Relaxed surfaces of Sc3RhS6 (C2/c)

Miller indices refer to the conventional cell with roughly a = 7.3 Å, b = 21.3 Å, c = 6.3 Å, beta = 125.6°. A slab's termination, or an adsorbate's site, needn't be the most stable one. Unless it was free, the lattice is the bulk crystal's, which may come from another functional.

A (001) slab (4 Rh, 24 S and 12 Sc atoms), relaxed in r2SCAN+D4:
40
Lattice="7.316 0 0 -3.658 10.6 0 0 0 22.9159" pbc="T T F"
S 0.766 1.185 7.246
S 1.062 4.597 7.403
S 1.099 7.977 7.5
S 4.429 7.952 7.514
S 4.663 1.127 7.65
S 4.454 4.559 7.723
Sc 2.815 9.845 7.683
Rh 2.728 6.296 7.767
Sc 2.644 2.766 7.852
Sc -0.829 2.998 7.876
Sc 0.922 7.811 9.95
S 2.841 6.058 10.019
Sc -2.717 7.905 9.97
Sc 4.586 0.936 10.221
Rh 4.575 4.409 10.193
S -0.837 9.663 10.151
S 2.717 9.673 10.15
S 2.815 2.781 10.312
S 6.35 2.791 10.326
S -0.977 6.074 10.336
S 4.653 4.526 12.58
S -2.674 7.809 12.589
S 0.861 7.819 12.604
Rh -0.9 6.191 12.722
Sc -0.911 9.664 12.695
S 0.958 0.927 12.765
S 4.513 0.937 12.765
Sc -0.923 2.695 12.946
S 0.834 4.542 12.897
Sc 2.754 2.789 12.966
Sc 4.504 7.602 15.039
Rh 0.947 4.304 15.148
Sc 1.031 7.834 15.064
Sc 0.86 0.755 15.233
S -0.779 6.041 15.193
S -0.988 9.473 15.265
S -0.753 2.648 15.401
S 2.577 2.623 15.415
S 2.613 6.003 15.513
S 2.909 9.416 15.67

A (001) slab with H added as an adsorbate (1 H, 4 Rh, 24 S and 12 Sc atoms, net moment 1 μB), relaxed in r2SCAN+D4 with the first 20 atoms held:
41
Lattice="7.316 0 0 -3.658 10.6 0 0 0 22.9159" pbc="T T F"
S 0.766 1.185 5.996
S 1.062 4.597 6.153
S 1.099 7.977 6.25
S 4.429 7.952 6.264
S 4.663 1.127 6.4
Sc 2.815 9.845 6.433
S 4.454 4.559 6.473
Rh 2.728 6.296 6.517
Sc 2.644 2.766 6.602
Sc -0.829 2.998 6.626
Sc 0.922 7.811 8.7
Sc -2.717 7.905 8.72
S 2.841 6.058 8.769
Rh 4.575 4.409 8.943
S -0.837 9.663 8.901
S 2.717 9.673 8.9
Sc 4.586 0.936 8.971
S 2.815 2.781 9.062
S 6.35 2.791 9.076
S -0.977 6.074 9.086
S 4.652 4.539 11.335
S -2.645 7.825 11.352
S 0.878 7.822 11.358
Sc -0.884 9.729 11.424
S 0.932 0.903 11.54
S 4.51 0.961 11.518
S 0.87 4.528 11.47
Rh -0.885 6.191 11.486
Sc -0.881 2.764 11.709
Sc 2.69 2.799 11.769
Sc 4.678 7.615 13.756
Sc 1.007 7.865 13.772
Rh 0.906 4.112 13.888
Sc 0.803 0.749 14.01
S -0.725 5.991 13.95
S -0.929 9.465 14.023
S 2.555 2.476 14.243
S -0.846 2.552 14.181
S 2.645 5.826 14.195
S 2.974 9.24 14.561
H 2.657 5.939 15.538

A (001) slab with H added as an adsorbate (1 H, 4 Rh, 24 S and 12 Sc atoms, net moment 1 μB), relaxed in r2SCAN+D4 with the first 20 atoms held:
41
Lattice="7.316 0 0 -3.658 10.6 0 0 0 22.9159" pbc="T T F"
S 0.766 1.185 5.996
S 1.062 4.597 6.153
S 1.099 7.977 6.25
S 4.429 7.952 6.264
S 4.663 1.127 6.4
Sc 2.815 9.845 6.433
S 4.454 4.559 6.473
Rh 2.728 6.296 6.517
Sc 2.644 2.766 6.602
Sc -0.829 2.998 6.626
Sc 0.922 7.811 8.7
Sc -2.717 7.905 8.72
S 2.841 6.058 8.769
Rh 4.575 4.409 8.943
S -0.837 9.663 8.901
S 2.717 9.673 8.9
Sc 4.586 0.936 8.971
S 2.815 2.781 9.062
S 6.35 2.791 9.076
S -0.977 6.074 9.086
S 4.67 4.545 11.342
S -2.657 7.834 11.347
S 0.874 7.826 11.358
S 4.504 0.995 11.52
S 0.864 4.544 11.478
Rh -0.897 6.203 11.475
Sc -0.874 9.69 11.455
S 0.979 0.939 11.589
Sc 2.721 2.884 11.629
Sc -0.862 2.755 11.748
Sc 4.518 7.547 13.782
Sc 1.003 7.721 13.807
Rh 0.992 4.295 13.924
S -0.798 5.967 13.919
Sc 0.776 0.58 14.027
S -0.984 9.431 14.046
S -0.686 2.589 14.224
S 2.553 2.598 14.209
S 2.643 5.981 14.329
S 2.871 9.353 14.435
H 3.715 2.978 14.788

A (001) slab with H added as an adsorbate (1 H, 4 Rh, 24 S and 12 Sc atoms, net moment 1 μB), relaxed in r2SCAN+D4 with the first 20 atoms held:
41
Lattice="7.316 0 0 -3.658 10.6 0 0 0 22.9159" pbc="T T F"
S 0.766 1.185 5.996
S 1.062 4.597 6.153
S 1.099 7.977 6.25
S 4.429 7.952 6.264
S 4.663 1.127 6.4
Sc 2.815 9.845 6.433
S 4.454 4.559 6.473
Rh 2.728 6.296 6.517
Sc 2.644 2.766 6.602
Sc -0.829 2.998 6.626
Sc 0.922 7.811 8.7
Sc -2.717 7.905 8.72
S 2.841 6.058 8.769
Rh 4.575 4.409 8.943
S -0.837 9.663 8.901
S 2.717 9.673 8.9
Sc 4.586 0.936 8.971
S 2.815 2.781 9.062
S 6.35 2.791 9.076
S -0.977 6.074 9.086
S 4.656 4.547 11.329
S -2.648 7.817 11.365
S 0.871 7.819 11.353
Sc -0.885 9.704 11.448
S 0.958 0.924 11.545
S 4.524 0.969 11.522
S 0.863 4.514 11.483
Rh -0.9 6.192 11.482
Sc -0.889 2.752 11.701
Sc 2.712 2.83 11.747
Sc 4.578 7.616 13.813
Sc 1.052 7.833 13.796
S -0.741 6.036 13.923
Sc 0.886 0.768 14.012
Rh 1.02 4.311 13.991
S -0.944 9.476 14.026
S 2.639 2.585 14.202
S -0.714 2.669 14.181
S 2.663 5.961 14.252
S 2.943 9.392 14.434
H 0.944 4.158 15.529

A (001) slab (4 Rh, 24 S and 12 Sc atoms), relaxed in HSE06+D4 with the first 20 atoms held:
40
Lattice="7.316 0 0 -3.658 10.6 0 0 0 22.9159" pbc="T T F"
S 0.766 1.185 5.996
S 1.062 4.597 6.153
S 1.099 7.977 6.25
S 4.429 7.952 6.264
S 4.663 1.127 6.4
Sc 2.815 9.845 6.433
S 4.454 4.559 6.473
Rh 2.728 6.296 6.517
Sc 2.644 2.766 6.602
Sc -0.829 2.998 6.626
Sc 0.922 7.811 8.7
Sc -2.717 7.905 8.72
S 2.841 6.058 8.769
Rh 4.575 4.409 8.943
S -0.837 9.663 8.901
S 2.717 9.673 8.9
Sc 4.586 0.936 8.971
S 2.815 2.781 9.062
S 6.35 2.791 9.076
S -0.977 6.074 9.086
S 4.661 4.525 11.307
S -2.655 7.801 11.312
S 0.838 7.809 11.326
Sc -0.916 9.67 11.42
S 0.965 0.939 11.472
S 4.506 0.943 11.499
Rh -0.904 6.186 11.45
S 0.818 4.533 11.637
Sc 6.387 2.69 11.658
Sc 2.754 2.804 11.68
Sc 4.498 7.603 13.748
Sc 1.036 7.855 13.775
Sc 0.86 0.768 13.929
Rh 0.934 4.327 13.881
S -0.771 6.063 13.897
S -0.997 9.476 13.968
S 2.557 2.641 14.116
S -0.745 2.663 14.101
S 2.604 6.023 14.203
S 2.917 9.423 14.357

A (001) slab with H added as an adsorbate (1 H, 4 Rh, 24 S and 12 Sc atoms, net moment 1 μB), relaxed in HSE06+D4 with the first 20 atoms held:
41
Lattice="7.316 0 0 -3.658 10.6 0 0 0 22.9159" pbc="T T F"
S 0.766 1.185 5.996
S 1.062 4.597 6.153
S 1.099 7.977 6.25
S 4.429 7.952 6.264
S 4.663 1.127 6.4
Sc 2.815 9.845 6.433
S 4.454 4.559 6.473
Rh 2.728 6.296 6.517
Sc 2.644 2.766 6.602
Sc -0.829 2.998 6.626
Sc 0.922 7.811 8.7
Sc -2.717 7.905 8.72
S 2.841 6.058 8.769
Rh 4.575 4.409 8.943
S -0.837 9.663 8.901
S 2.717 9.673 8.9
Sc 4.586 0.936 8.971
S 2.815 2.781 9.062
S 6.35 2.791 9.076
S -0.977 6.074 9.086
S 4.657 4.537 11.312
S -2.628 7.815 11.322
S 0.855 7.81 11.327
S 0.856 4.525 11.429
Sc -0.889 9.738 11.401
S 0.935 0.912 11.493
S 4.501 0.969 11.5
Rh -0.89 6.179 11.455
Sc -0.884 2.767 11.677
Sc 2.682 2.813 11.735
Sc 4.675 7.602 13.71
Sc 1.006 7.869 13.726
Sc 0.801 0.757 13.948
Rh 0.907 4.127 13.858
S -0.719 5.999 13.899
S -0.938 9.457 13.978
S -0.834 2.554 14.135
S 2.638 5.834 14.137
S 2.545 2.477 14.189
S 2.977 9.244 14.462
H 2.671 5.953 15.477

A (001) slab with H added as an adsorbate (1 H, 4 Rh, 24 S and 12 Sc atoms, net moment 1 μB), relaxed in HSE06+D4 with the first 20 atoms held:
41
Lattice="7.316 0 0 -3.658 10.6 0 0 0 22.9159" pbc="T T F"
S 0.766 1.185 5.996
S 1.062 4.597 6.153
S 1.099 7.977 6.25
S 4.429 7.952 6.264
S 4.663 1.127 6.4
Sc 2.815 9.845 6.433
S 4.454 4.559 6.473
Rh 2.728 6.296 6.517
Sc 2.644 2.766 6.602
Sc -0.829 2.998 6.626
Sc 0.922 7.811 8.7
Sc -2.717 7.905 8.72
S 2.841 6.058 8.769
Rh 4.575 4.409 8.943
S -0.837 9.663 8.901
S 2.717 9.673 8.9
Sc 4.586 0.936 8.971
S 2.815 2.781 9.062
S 6.35 2.791 9.076
S -0.977 6.074 9.086
S 4.676 4.538 11.316
S -2.638 7.816 11.318
S 0.851 7.81 11.328
S 0.852 4.533 11.443
Rh -0.899 6.186 11.445
Sc -0.878 9.691 11.432
S 0.985 0.944 11.543
S 4.492 1.001 11.501
Sc 2.717 2.897 11.601
Sc -0.863 2.75 11.709
Sc 4.511 7.524 13.739
Sc 1 7.715 13.766
Rh 0.976 4.285 13.903
S -0.796 5.969 13.874
Sc 0.764 0.573 13.966
S -1.001 9.417 13.997
S -0.691 2.574 14.172
S 2.526 2.581 14.158
S 2.631 5.976 14.259
S 2.872 9.335 14.363
H 3.677 2.931 14.763
